Relaxed structures: monolayer TiS3 on NiTe2

The learned potential PET-MAD placed the sheet on the contact. DFT then relaxed the sheet and the contact's outer planes.

The sheet on a slab of the contact (Ni16S36Te32Ti12), relaxed in r2SCAN+rVV10:
96
Lattice="6.8021 0 0 0 15.0179 0 0 0 31.0385" pbc="T T F"
Te 4.535 0 7.114
Te 1.134 1.877 7.114
Te 4.535 3.755 7.114
Te 1.134 5.632 7.114
Te 4.535 7.509 7.114
Te 1.134 9.386 7.114
Te 4.535 11.264 7.114
Te 1.134 13.141 7.114
Ni 2.267 0 8.443
Ni 5.668 1.877 8.443
Ni 2.267 3.755 8.443
Ni 5.668 5.632 8.443
Ni 2.267 7.509 8.443
Ni 5.668 9.386 8.443
Ni 2.267 11.264 8.443
Ni 5.668 13.141 8.443
Te 0 0 9.731
Te 3.401 1.877 9.731
Te 0 3.755 9.731
Te 3.401 5.632 9.731
Te 0 7.509 9.731
Te 3.401 9.386 9.731
Te 0 11.264 9.731
Te 3.401 13.141 9.731
Te 1.458 1.879 12.496
Te 4.856 3.755 12.496
Te 1.459 5.63 12.495
Te 4.857 7.507 12.496
Te 1.456 9.386 12.496
Te 4.86 11.264 12.495
Te 1.455 13.139 12.496
Te 4.859 15.015 12.495
Ni 2.611 0 13.774
Ni 6.012 1.876 13.774
Ni 2.613 3.754 13.784
Ni 6.01 5.631 13.781
Ni 2.613 7.509 13.776
Ni 6.014 9.385 13.776
Ni 2.609 11.262 13.781
Ni 6.014 13.14 13.784
Te 0.377 0.004 15.102
Te 3.778 1.871 15.102
Te 0.368 3.752 15.089
Te 3.773 5.635 15.113
Te 0.375 7.507 15.093
Te 3.776 9.386 15.093
Te 0.372 11.258 15.113
Te 3.769 13.141 15.089
S 1.914 2.418 18.315
S 5.331 2.416 18.323
S 1.925 4.456 18.317
S 5.328 4.453 18.314
S 1.928 7.419 18.323
S 5.316 7.428 18.309
S 1.92 9.458 18.308
S 5.334 9.466 18.322
S 1.922 12.432 18.316
S 5.321 12.429 18.319
S 1.935 14.469 18.321
S 5.321 14.467 18.314
Ti 0.224 3.439 19.828
Ti 3.624 3.434 19.821
Ti 0.223 8.439 19.823
Ti 3.624 8.447 19.823
Ti 3.625 13.447 19.828
Ti 0.223 13.451 19.821
S 0.219 0.934 20.709
S 3.62 0.934 20.709
S 0.218 5.94 20.708
S 3.62 5.94 20.707
S 0.219 10.946 20.707
S 3.619 10.946 20.708
S 1.922 3.438 21.591
S 5.319 3.438 21.591
S 1.92 8.444 21.589
S 5.321 8.443 21.59
S 1.918 13.45 21.591
S 5.324 13.45 21.591
Ti 1.918 0.935 22.482
Ti 5.319 0.935 22.482
Ti 1.918 5.941 22.48
Ti 5.319 5.941 22.481
Ti 1.917 10.947 22.481
Ti 5.319 10.947 22.48
S 0.218 1.954 23.982
S 3.619 1.952 23.983
S 0.216 4.924 23.981
S 3.617 4.924 23.982
S 0.218 6.959 23.981
S 3.619 6.96 23.981
S 0.216 9.929 23.982
S 3.617 9.929 23.982
S 0.217 11.965 23.982
S 3.619 11.965 23.981
S 0.216 14.936 23.984
S 3.617 14.935 23.982
